Relaxed surfaces of NbWFe4 (P63mc)

Miller indices refer to the conventional cell with roughly a = 4.7 Å, c = 7.6 Å. A slab's termination, or an adsorbate's site, needn't be the most stable one. Unless it was free, the lattice is the bulk crystal's, which may come from another functional.

A (0001) slab (16 Fe, 4 Nb and 4 W atoms, net moment 8.3 μB), relaxed in PBEsol with the first 8 atoms held:
24
Lattice="4.667 0 0 -2.3335 4.0417 0 0 0 28.7396" pbc="T T F"
W 0 2.694 12.616
Fe 0 0 13.15
Nb 2.333 1.347 13.661
Fe 0 1.384 15.079
Fe -1.135 3.35 15.079
Fe 1.135 3.35 15.079
W 2.333 1.347 16.46
Fe 0 0 16.995
Fe 0 1.365 7.502
Fe -1.151 3.359 7.502
Fe 1.151 3.359 7.502
W 2.333 1.347 8.696
Fe 0 0 9.398
Nb 0 2.694 9.829
Fe 1.2 0.693 11.247
Fe 3.467 0.693 11.247
Fe 2.333 2.657 11.247
Nb 0 2.694 17.489
Fe 1.184 0.683 18.945
Fe 3.483 0.683 18.945
Fe 2.333 2.675 18.945
W 0 2.694 20.252
Fe 0 0 20.914
Nb 2.333 1.347 21.23

A (10-10) slab (24 Fe, 6 Nb and 6 W atoms, net moment 17.8 μB), relaxed in PBEsol:
36
Lattice="4.667 0 0 0 7.689 0 0 0 25.6306" pbc="T T F"
Fe 2.333 5.831 7.334
Nb 0 4.326 7.557
W 0 7.158 7.76
Fe 1.11 1.913 8.066
Fe 3.557 1.913 8.066
Fe 2.333 0.039 8.737
Fe 2.333 3.834 8.713
Fe 1.175 5.767 9.431
Fe 3.492 5.767 9.431
Fe 2.333 1.95 10.095
Nb 0 0.529 10.213
W 0 3.353 10.153
Fe 0 5.779 11.411
Nb 2.333 4.36 11.471
W 2.333 7.162 11.483
Fe 1.212 1.941 12.123
Fe 3.455 1.941 12.123
Fe 0 0.006 12.836
Fe 0 3.851 12.795
Fe 1.212 5.785 13.508
Fe 3.455 5.785 13.508
W 2.333 3.317 14.148
Nb 2.333 0.515 14.159
Fe 0 1.935 14.22
Nb 0 4.373 15.418
Fe 2.333 5.794 15.536
W 0 7.197 15.477
Fe 1.175 1.922 16.199
Fe 3.492 1.922 16.199
Fe 2.333 3.883 16.893
Fe 2.333 7.679 16.917
Fe 1.11 5.757 17.564
Fe 3.557 5.757 17.564
W 0 3.313 17.871
Nb 0 0.482 18.074
Fe 2.333 1.987 18.296

A (10-11) slab (24 Fe, 6 Nb and 6 W atoms, net moment 12 μB), relaxed in PBEsol with the first 12 atoms held:
36
Lattice="4.667 0 0 2.3335 8.6866 0 0 0 24.9165" pbc="T T F"
Fe 2.333 3.881 10.999
Nb 2.333 6.638 10.968
Fe 2.333 1.53 11.326
W 4.667 5.087 11.674
Fe 4.667 7.877 11.66
W 4.667 0.43 12.27
Fe 1.135 2.915 12.836
Fe 3.532 2.915 12.836
Fe 2.333 4.933 13.115
Fe 3.532 6.962 13.4
Fe 5.802 6.962 13.4
Nb 2.333 0.728 13.949
Fe 4.667 5.916 7.467
Nb 4.667 8.54 7.544
Fe 4.667 3.313 7.87
Fe 4.667 1.02 8.012
W 2.333 6.91 8.318
W 2.333 2.356 8.773
Fe 3.468 4.773 9.177
Fe 5.866 4.773 9.177
Fe 4.667 6.813 9.572
Fe 1.143 0.179 9.806
Fe 3.524 0.179 9.806
Nb 4.667 2.58 10.401
Nb 4.667 4.737 14.499
Fe 4.667 1.938 14.589
Fe 2.333 8.327 14.885
Fe 2.333 5.954 15.228
W 2.333 3.227 15.382
W 4.667 7.274 15.794
Fe 1.232 1.023 16.416
Fe 3.435 1.023 16.416
Fe 4.667 3.078 16.543
Fe 3.511 5.114 16.94
Fe 5.823 5.114 16.94
Nb 2.333 7.617 17.247

A (11-20) slab (40 Fe, 10 Nb and 10 W atoms, net moment 23.8 μB), relaxed in PBEsol with the first 24 atoms held:
60
Lattice="7.689 0 0 0 8.0835 0 0 0 25.3122" pbc="T T F"
Fe 0.009 0 10.922
Fe 3.853 0 10.922
Fe 1.937 1.384 10.922
Nb 4.363 2.694 10.922
W 7.163 2.694 10.922
Nb 0.519 5.389 10.922
W 3.318 5.389 10.922
Fe 5.782 6.7 10.922
Fe 5.782 0.692 12.12
Fe 1.937 3.35 12.057
Fe 5.782 4.734 12.057
Fe 1.937 7.392 12.12
Nb 0.519 1.347 13.255
W 3.318 1.347 13.255
Fe 5.782 2.658 13.255
Fe 0.009 4.042 13.255
Fe 3.853 4.042 13.255
Fe 1.937 5.425 13.255
Nb 4.363 6.736 13.255
W 7.163 6.736 13.255
Fe 5.782 0.692 14.39
Fe 1.937 7.392 14.39
Fe 1.937 3.35 14.453
Fe 5.782 4.734 14.453
Fe 5.867 0.299 7.496
Fe 2.003 3.155 7.457
Fe 5.847 4.929 7.457
Fe 2.022 7.784 7.496
Fe 5.754 2.616 8.476
Fe 1.91 5.468 8.476
Nb 0.45 1.392 8.643
Fe 0.013 4.037 8.561
Fe 3.857 4.046 8.561
Nb 4.294 6.691 8.643
W 3.396 1.402 8.71
W 7.241 6.682 8.71
Fe 5.768 0.661 9.675
Fe 1.933 3.407 9.743
Fe 5.778 4.676 9.743
Fe 1.923 7.422 9.675
Fe 0.016 0.013 15.539
Nb 4.378 2.716 15.496
W 7.184 2.678 15.539
Nb 0.534 5.367 15.496
W 3.339 5.406 15.539
Fe 3.86 8.07 15.539
Fe 1.917 1.361 15.552
Fe 5.762 6.722 15.552
Fe 1.891 3.327 16.815
Fe 5.735 4.756 16.815
Fe 5.787 0.668 16.944
Fe 1.943 7.415 16.944
W 3.363 1.38 17.567
W 7.207 6.704 17.567
Nb 0.48 1.339 17.802
Fe 3.811 4.036 17.774
Fe 7.656 4.048 17.774
Nb 4.324 6.744 17.802
Fe 5.741 2.678 17.858
Fe 1.897 5.405 17.858

A (20-21) slab (48 Fe, 12 Nb and 12 W atoms, net moment 26.4 μB), relaxed in PBEsol with the first 26 atoms held:
72
Lattice="4.667 0 0 2.3335 15.9003 0 0 0 26.0453" pbc="T T F"
W 4.667 6.243 10.837
Fe 2.333 2.699 11.299
Nb 2.333 15.032 11.754
Fe 3.532 8.459 12.097
Fe 5.802 8.459 12.097
Nb 4.667 10.972 12.08
Fe 2.333 0.495 12.15
Fe 2.333 6.417 12.276
Fe 2.333 12.353 12.406
W 4.667 1.839 12.466
Fe 1.135 4.389 12.458
Fe 3.532 4.389 12.458
W 4.667 13.679 12.792
Fe 2.333 10.136 13.253
Nb 4.667 6.568 13.709
Nb 2.333 2.508 14.035
Fe 2.333 7.931 14.105
Fe 3.532 15.895 14.052
Fe 5.802 15.895 14.052
Fe 2.333 13.854 14.231
Fe 4.667 3.889 14.36
W 4.667 9.276 14.421
Fe 3.532 11.825 14.413
Fe 5.802 11.825 14.413
W 2.333 5.215 14.746
Fe 4.667 1.672 15.208
Fe 4.667 3.556 7.576
Nb 2.333 0.13 7.965
Fe 4.667 1.405 8.193
Fe 3.438 9.474 8.242
Fe 5.896 9.474 8.242
Nb 2.333 12.021 8.299
Fe 1.174 5.328 8.538
Fe 3.493 5.328 8.538
Fe 4.667 7.363 8.538
Fe 4.667 13.512 8.466
W 2.333 2.844 8.632
W 2.333 14.728 9.024
Fe 4.667 11.176 9.255
Nb 2.333 7.53 9.731
Fe 1.138 1.026 10.129
Fe 3.529 1.026 10.129
Nb 4.667 3.49 10.167
Fe 4.667 8.998 10.169
Fe 4.667 14.879 10.348
Fe 2.333 4.91 10.42
Fe 3.495 12.833 10.463
Fe 5.839 12.833 10.463
W 2.333 10.286 10.566
Nb 4.667 14.006 15.609
Nb 2.333 10.002 15.914
Fe 1.164 7.435 16.033
Fe 3.503 7.435 16.033
Fe 4.667 5.411 16.13
Fe 2.333 15.373 16.058
Fe 4.667 11.296 16.335
W 2.333 0.875 16.354
Fe 1.213 3.339 16.367
Fe 3.454 3.339 16.367
W 2.333 12.748 16.799
Fe 4.667 9.108 17.257
Nb 2.333 5.534 17.594
Nb 4.667 1.485 17.891
Fe 3.503 14.911 17.907
Fe 5.831 14.911 17.907
W 2.333 8.289 18.001
Fe 4.667 12.874 17.993
Fe 4.667 6.807 18.084
W 4.667 4.21 18.337
Fe 3.433 10.82 18.273
Fe 5.901 10.82 18.273
Fe 2.333 2.895 18.384

A (10-12) slab (32 Fe, 8 Nb and 8 W atoms, net moment 15.6 μB), relaxed in PBEsol with the first 18 atoms held:
48
Lattice="4.667 0 0 0 11.1563 0 0 0 25.751" pbc="T T F"
Nb 0 6.354 10.933
Fe 2.333 2.703 11.057
Fe 2.333 5.026 11.492
Fe 0 10.605 11.492
Fe 2.333 7.358 11.935
W 0 3.682 12.033
Fe 1.198 1.279 12.412
Fe 3.469 1.279 12.412
Nb 2.333 9.98 12.79
W 0 8.284 12.961
Fe 1.135 5.854 13.366
Fe 3.532 5.854 13.366
Nb 2.333 3.426 13.718
Fe 0 10.931 13.843
Fe 0 2.098 14.277
Fe 2.333 7.676 14.277
Fe 0 4.43 14.721
W 2.333 0.753 14.818
Fe 1.188 0.584 7.837
Fe 3.479 0.584 7.837
W 0 2.915 7.836
Fe 0 5.714 8.284
Nb 2.333 9.232 8.257
Fe 2.333 2.331 8.735
Fe 0 7.906 8.778
Fe 0 10.269 9.07
W 2.333 6.58 9.322
Fe 1.177 4.233 9.552
Fe 3.49 4.233 9.552
Nb 0 1.697 10.083
W 2.333 0.026 10.205
Fe 1.187 8.797 10.564
Fe 3.48 8.797 10.564
Fe 1.161 9.513 15.204
Fe 3.506 9.513 15.204
Nb 0 7.046 15.515
W 2.333 5.405 15.685
Fe 1.173 2.921 16.195
Fe 3.494 2.921 16.195
Nb 0 0.556 16.515
Fe 2.333 8.006 16.707
Fe 0 4.82 17.009
Fe 2.333 10.348 17.042
W 0 8.98 17.309
Fe 2.333 1.418 17.437
Fe 1.14 6.556 17.93
Fe 3.527 6.556 17.93
Nb 2.333 4.212 18.064

A (11-22) slab (48 Fe, 12 Nb and 12 W atoms, net moment 22.9 μB), relaxed in PBEsol with the first 24 atoms held:
72
Lattice="8.0835 0 0 0 8.9945 0 0 0 26.0322" pbc="T T F"
W 2.694 0.415 11.38
W 1.347 4.912 11.38
Fe 7.392 3.143 11.634
Fe 4.734 7.64 11.634
Fe 0 0.872 11.657
Fe 3.35 3.11 11.687
Fe 4.042 5.37 11.657
Fe 0.692 7.607 11.687
Nb 5.389 1.308 11.922
Nb 6.736 5.806 11.922
Fe 1.384 2.521 12.658
Fe 2.658 7.018 12.658
W 5.389 3.702 13.374
W 6.736 8.199 13.374
Fe 3.35 1.932 13.628
Fe 0.692 6.429 13.628
Fe 7.392 1.899 13.682
Fe 0 4.159 13.652
Fe 4.734 6.397 13.682
Fe 4.042 8.656 13.652
Nb 1.347 0.098 13.917
Nb 2.694 4.595 13.917
Fe 5.425 1.31 14.653
Fe 6.7 5.807 14.653
Fe 4.816 1.168 7.638
Fe 7.309 5.665 7.638
Fe 0.573 1.037 7.678
W 2.68 2.786 7.728
Fe 3.469 5.534 7.678
W 1.362 7.283 7.728
Fe 8.041 3.251 7.769
Fe 4.084 7.748 7.769
Nb 5.389 3.704 7.985
Nb 6.736 8.201 7.985
Fe 2.652 0.405 8.5
Fe 1.39 4.902 8.5
W 6.718 1.629 9.413
W 5.407 6.126 9.413
Fe 3.347 4.384 9.617
Fe 0.694 8.881 9.617
Fe 4.015 2.065 9.688
Fe 7.42 4.354 9.658
Fe 0.027 6.562 9.688
Fe 4.705 8.851 9.658
Nb 1.325 2.492 9.974
Nb 2.717 6.99 9.974
Fe 5.417 3.717 10.629
Fe 6.708 8.215 10.629
W 1.35 2.516 15.341
W 2.692 7.014 15.341
Fe 7.424 0.685 15.633
Fe 4.041 2.939 15.635
Fe 4.701 5.182 15.633
Fe 0.001 7.436 15.635
Fe 3.335 0.667 15.696
Fe 0.707 5.165 15.696
Nb 6.733 3.388 15.849
Nb 5.392 7.885 15.849
Fe 1.377 0.103 16.754
Fe 2.665 4.6 16.754
W 5.415 1.304 17.286
W 6.71 5.801 17.286
Fe 8.021 1.801 17.522
Fe 4.104 6.298 17.522
Fe 0.586 4.047 17.646
Fe 3.456 8.544 17.646
Nb 2.657 2.239 17.748
Fe 4.773 3.955 17.68
Nb 1.385 6.736 17.748
Fe 7.353 8.452 17.68
Fe 6.693 3.373 18.594
Fe 5.432 7.87 18.594

A (10-13) slab (40 Fe, 10 Nb and 10 W atoms, net moment 19 μB), relaxed in PBEsol with the first 20 atoms held:
60
Lattice="4.667 0 0 2.3335 14.3576 0 0 0 25.408" pbc="T T F"
Nb 2.333 10.084 10.707
Fe 3.469 12.566 10.813
Fe 5.865 12.566 10.813
W 2.333 0.639 10.907
Fe 4.667 4.265 11.525
Fe 2.333 7.536 11.719
Fe 4.667 10.813 11.924
Nb 4.667 0.061 12.511
Fe 1.198 2.512 12.636
Fe 3.469 2.512 12.636
W 2.333 4.974 12.71
Fe 4.667 13.008 12.801
Nb 4.667 6.671 12.871
Fe 3.532 9.153 12.977
Fe 5.802 9.153 12.977
W 2.333 11.584 13.071
Fe 2.333 0.851 13.689
Fe 4.667 4.122 13.883
Fe 2.333 7.4 14.089
Nb 4.667 11.005 14.675
Fe 2.333 3.338 7.6
Fe 2.333 14.031 7.551
Nb 4.667 6.785 8.31
Fe 3.517 9.374 8.393
Fe 5.817 9.374 8.393
Fe 2.333 5.365 8.545
Fe 1.183 1.653 8.605
Fe 3.484 1.653 8.605
W 2.333 11.746 8.584
Nb 4.667 13.491 8.557
W 4.667 3.979 8.814
Fe 2.333 7.672 9.28
Fe 4.667 11.032 9.453
Fe 2.333 14.275 9.747
Nb 2.333 3.441 10.367
Fe 1.151 5.932 10.466
Fe 3.516 5.932 10.466
W 4.667 8.359 10.58
Fe 4.667 2.052 10.651
Fe 3.459 13.455 14.769
Fe 5.875 13.455 14.769
W 4.667 1.561 14.873
Nb 2.333 3.25 14.973
Fe 2.333 9.606 14.961
Fe 1.169 5.751 15.139
Fe 3.498 5.751 15.139
W 4.667 8.181 15.25
Fe 2.333 11.81 16.035
Fe 2.333 0.681 16.108
Fe 4.667 3.996 16.331
Nb 2.333 7.636 16.847
W 4.667 12.555 16.762
Fe 3.518 10.043 16.969
Fe 5.816 10.043 16.969
W 2.333 4.811 17.105
Fe 4.667 6.224 17.106
Nb 2.333 14.331 17.111
Fe 1.187 2.321 17.203
Fe 3.48 2.321 17.203
Fe 4.667 8.339 17.942

A (21-30) slab (56 Fe, 14 Nb and 14 W atoms, net moment 31 μB), relaxed in PBEsol:
84
Lattice="7.689 0 0 0 12.3477 0 0 0 24.9642" pbc="T T F"
Fe 5.906 4.881 7.552
Nb 4.318 11.528 7.603
Fe 2.009 4.277 7.682
Fe 1.9 10.189 7.693
W 7.17 11.491 7.79
Fe 5.862 1.47 8.038
Fe 3.821 8.836 8.018
Fe 7.673 8.846 8.032
Fe 5.73 7.459 8.152
Fe 1.921 12.258 8.393
Nb 0.481 6.232 8.469
W 3.36 6.225 8.619
Fe 5.745 9.704 8.827
Nb 4.319 3.462 8.959
Fe 1.912 2.264 9.092
W 7.235 3.498 9.073
Fe 1.922 8.342 9.109
Fe 0.043 0.913 9.428
Fe 3.837 0.895 9.395
Fe 5.765 5.736 9.582
Fe 5.77 11.939 9.676
Fe 1.916 4.382 9.898
Nb 0.51 10.567 10.04
W 3.352 10.589 10.002
Fe 5.77 1.776 10.44
W 7.18 7.925 10.486
Nb 4.366 7.959 10.505
Fe 1.95 0.497 10.699
Fe 1.925 6.633 10.691
Fe 0.001 5.311 10.973
Fe 3.855 5.28 10.959
Fe 5.774 10.159 11.135
Fe 5.775 3.955 11.206
Fe 1.934 8.783 11.406
Nb 0.519 2.644 11.511
W 3.338 2.656 11.49
Nb 4.362 0.007 11.981
W 7.155 0.01 11.984
Fe 5.772 6.193 11.983
Fe 1.936 11.071 12.215
Fe 1.928 4.835 12.259
Fe 3.843 9.711 12.475
Fe 7.688 9.692 12.49
Fe 5.773 2.221 12.705
Fe 5.78 8.332 12.749
Fe 1.928 0.863 12.981
Nb 0.518 7.049 12.984
W 3.31 7.045 12.98
Nb 4.364 4.412 13.453
W 7.182 4.4 13.475
Fe 5.779 10.621 13.559
Fe 1.931 3.101 13.758
Fe 1.929 9.244 13.83
Fe 3.846 1.744 13.991
Fe 0.011 1.776 14.005
Fe 5.77 0.422 14.273
Fe 5.794 6.559 14.265
Fe 1.926 5.28 14.525
Nb 0.522 11.445 14.459
W 3.335 11.478 14.478
Nb 4.354 8.837 14.924
W 7.196 8.814 14.962
Fe 5.761 2.674 15.066
Fe 1.926 7.465 15.288
Fe 1.921 1.32 15.383
Fe 3.888 6.143 15.536
Fe 7.681 6.161 15.569
W 3.391 3.558 15.892
Fe 5.756 4.792 15.872
Fe 5.766 11.061 15.855
Nb 0.474 3.594 16.005
Fe 1.901 9.7 16.137
W 7.205 0.831 16.345
Nb 4.325 0.824 16.495
Fe 5.765 7.146 16.571
Fe 1.885 11.945 16.812
Fe 2.018 5.586 16.926
Fe 3.828 10.557 16.932
Fe 7.665 10.568 16.947
W 3.326 7.912 17.175
Fe 5.854 2.778 17.282
Fe 5.744 9.214 17.271
Fe 2.062 2.174 17.412
Nb 0.473 7.876 17.361

A (11-21) slab (40 Fe, 10 Nb and 10 W atoms, net moment 22.9 μB), relaxed in PBEsol with the first 24 atoms held:
60
Lattice="8.0835 0 0 4.0417 8.0353 0 0 0 25.5737" pbc="T T F"
W 9.431 6.176 10.739
Fe 4.042 6.688 10.895
Nb 6.736 7.176 11.043
Fe 7.392 4.525 11.425
Fe 6.7 0.498 11.455
Fe 3.35 4.507 11.485
W 2.694 1.82 11.856
Fe 8.083 2.332 12.011
Nb 5.389 2.82 12.159
Fe 4.734 0.169 12.541
Fe 0.692 0.15 12.601
Fe 9.467 4.177 12.571
W 5.389 5.499 12.972
Fe 8.083 6.011 13.128
Nb 10.778 6.499 13.276
Fe 3.35 3.848 13.658
Fe 7.392 3.829 13.718
Fe 6.7 7.856 13.688
W 6.736 1.142 14.089
Fe 4.042 1.654 14.244
Nb 1.347 2.142 14.392
Fe 5.425 3.5 14.804
Fe 4.734 7.526 14.774
Fe 8.775 7.508 14.834
Fe 7.979 3.552 7.706
W 2.7 3.109 7.788
Nb 5.38 4.227 7.844
Fe 8.645 1.419 8.133
Fe 4.918 1.658 8.079
Fe 9.456 5.379 8.142
W 5.445 6.887 8.741
Fe 8.117 7.31 8.702
Nb 10.797 7.766 8.833
Fe 3.396 5.244 9.048
Fe 2.675 1.106 9.083
Fe 7.366 5.209 9.139
W 6.707 2.494 9.679
Fe 3.992 2.998 9.837
Nb 9.4 3.468 9.985
Fe 4.71 0.822 10.306
Fe 0.69 0.858 10.287
Fe 5.393 4.807 10.363
W 9.442 4.854 15.148
Fe 4.058 5.351 15.312
Nb 6.757 5.852 15.435
Fe 7.447 3.148 15.908
Fe 3.354 3.151 15.982
Fe 10.75 7.186 15.99
W 2.637 0.545 16.325
Fe 8.146 0.995 16.417
Nb 5.432 1.417 16.562
Fe 8.666 6.937 17.042
Fe 1.421 2.796 17.137
Fe 4.755 6.816 17.08
W 5.431 4.255 17.253
Fe 8.092 4.736 17.518
Nb 2.627 5.186 17.555
Fe 3.719 2.593 18.084
Fe 7.212 2.67 18.118
Fe 6.709 6.5 18.099

A (20-23) slab (56 Fe, 14 Nb and 14 W atoms, net moment 25.7 μB), relaxed in PBEsol with the first 32 atoms held:
84
Lattice="4.667 0 0 2.3335 19.5832 0 0 0 25.742" pbc="T T F"
Fe 3.469 14.025 11.017
Fe 5.865 14.025 11.017
Fe 2.333 4.2 11.06
Fe 2.333 6.561 11.159
Fe 2.333 8.932 11.267
Fe 3.532 18.69 11.31
Fe 5.802 18.69 11.31
Nb 2.333 11.649 11.74
W 4.667 5.307 11.886
Fe 4.667 1.04 11.953
Nb 2.333 16.336 12.004
W 4.667 9.994 12.151
Fe 1.198 2.982 12.604
Fe 3.469 2.982 12.604
Fe 4.667 12.74 12.647
Fe 4.667 15.101 12.746
Fe 1.135 7.647 12.897
Fe 3.532 7.647 12.897
Fe 4.667 17.473 12.854
Nb 2.333 0.606 13.327
Fe 2.333 9.58 13.54
W 2.333 13.847 13.473
Nb 2.333 5.293 13.591
W 2.333 18.535 13.738
Fe 4.667 1.697 14.233
Fe 3.532 11.523 14.191
Fe 5.802 11.523 14.191
Fe 4.667 4.059 14.333
Fe 4.667 6.43 14.441
Fe 3.469 16.188 14.484
Fe 5.865 16.188 14.484
Nb 4.667 9.147 14.914
W 4.667 3.995 7.837
Fe 4.667 6.805 7.937
Fe 3.565 16.516 7.955
Fe 5.769 16.516 7.955
Fe 4.667 9.068 8.104
Fe 4.667 11.565 8.145
Fe 1.173 1.66 8.175
Fe 3.494 1.66 8.175
Nb 4.667 14.092 8.649
Fe 2.333 3.51 8.81
W 2.333 7.801 8.887
Nb 4.667 18.851 8.856
W 2.333 12.369 9.156
Fe 2.333 15.132 9.329
Fe 1.182 5.505 9.361
Fe 3.485 5.505 9.361
Fe 4.667 0.367 9.639
Fe 2.333 17.579 9.591
Fe 3.465 10.149 9.651
Fe 5.869 10.149 9.651
Nb 4.667 3.07 10.234
W 4.667 16.35 10.342
Nb 4.667 7.76 10.447
Fe 4.667 12.068 10.401
W 2.333 1.445 10.601
W 2.333 2.828 15.094
Nb 4.667 13.841 15.132
Fe 4.667 18.123 15.09
W 2.333 7.564 15.298
Fe 1.182 0.462 15.813
Fe 3.485 0.462 15.813
Fe 2.333 10.211 15.814
Fe 2.333 12.604 15.889
Fe 1.17 5.193 16.14
Fe 3.497 5.193 16.14
Fe 2.333 14.902 16.069
Nb 2.333 17.652 16.43
W 4.667 11.402 16.616
Fe 4.667 7.184 16.705
Nb 4.667 2.866 16.757
W 4.667 15.998 16.831
Fe 1.129 9.117 17.4
Fe 3.538 9.117 17.4
Fe 2.333 1.521 17.52
Fe 2.333 3.788 17.52
Fe 4.667 18.519 17.5
Fe 3.561 13.653 17.653
Fe 5.773 13.653 17.653
W 4.667 0.367 17.838
Nb 2.333 6.798 17.806
Nb 2.333 11.419 18.127
Fe 2.333 15.788 18.126

A (11-23) slab (48 Fe, 12 Nb and 12 W atoms, net moment 25.7 μB), relaxed in PBEsol with the first 29 atoms held:
72
Lattice="8.0835 0 0 4.0417 10.3984 0 0 0 24.7894" pbc="T T F"
Fe 4.042 7.263 10.497
Nb 6.736 7.64 10.841
Fe 9.467 4.275 10.933
Fe 4.734 9.496 10.91
W 6.736 0.883 11
Fe 8.775 9.453 10.956
Fe 4.042 1.278 11.36
Nb 1.347 1.655 11.704
Fe 3.35 3.511 11.773
Fe 7.392 3.469 11.819
Fe 10.742 8.689 11.796
W 5.389 5.296 11.863
Fe 8.083 5.692 12.223
Nb 2.694 6.069 12.566
Fe 8.775 7.925 12.635
Fe 5.425 2.704 12.659
Fe 4.734 7.882 12.682
W 6.736 9.71 12.726
Fe 4.042 10.106 13.086
Nb 5.389 0.084 13.429
Fe 3.35 1.898 13.545
Fe 7.392 1.94 13.498
Fe 6.7 7.118 13.521
W 9.431 3.725 13.588
Fe 4.042 4.121 13.948
Nb 6.736 4.498 14.292
Fe 1.384 1.133 14.384
Fe 8.775 6.311 14.407
Fe 4.734 6.354 14.361
Fe 4.624 2.213 7.526
Fe 0.951 2.354 7.541
Fe 9.439 7.459 7.539
Nb 2.75 0.181 7.647
W 6.755 3.942 7.907
Fe 3.959 4.313 8.022
Fe 6.729 1.498 8.292
Nb 9.442 4.852 8.292
Fe 7.398 6.608 8.264
Fe 3.347 6.713 8.27
W 5.381 8.304 8.664
Fe 8.057 8.777 8.759
Fe 0.653 0.596 9.077
Fe 5.405 5.8 9.064
Nb 10.757 9.255 9.057
Fe 4.773 0.655 9.161
W 2.675 2.497 9.332
Fe 8.085 2.841 9.671
Nb 5.365 3.193 10.04
Fe 7.403 5.122 10.041
Fe 3.356 5.095 10.068
Fe 6.718 10.293 10.07
W 9.441 6.882 10.187
W 10.776 8.178 14.427
Fe 8.099 8.56 14.781
Nb 5.402 8.899 15.09
Fe 3.393 0.334 15.268
Fe 7.317 0.368 15.306
W 5.385 2.143 15.328
Fe 2.675 5.605 15.358
Fe 8.083 2.612 15.678
Nb 2.649 3.085 15.967
Fe 8.67 4.828 16.134
W 6.753 6.564 16.059
Fe 4.788 4.713 16.163
Fe 9.463 9.909 16.185
Fe 4.178 7.07 16.442
W 1.332 0.697 16.678
Nb 9.433 7.453 16.728
Fe 6.691 3.872 16.948
Fe 11.601 9.205 16.928
Fe 7.226 8.947 16.97
Fe 3.955 1.144 17.233
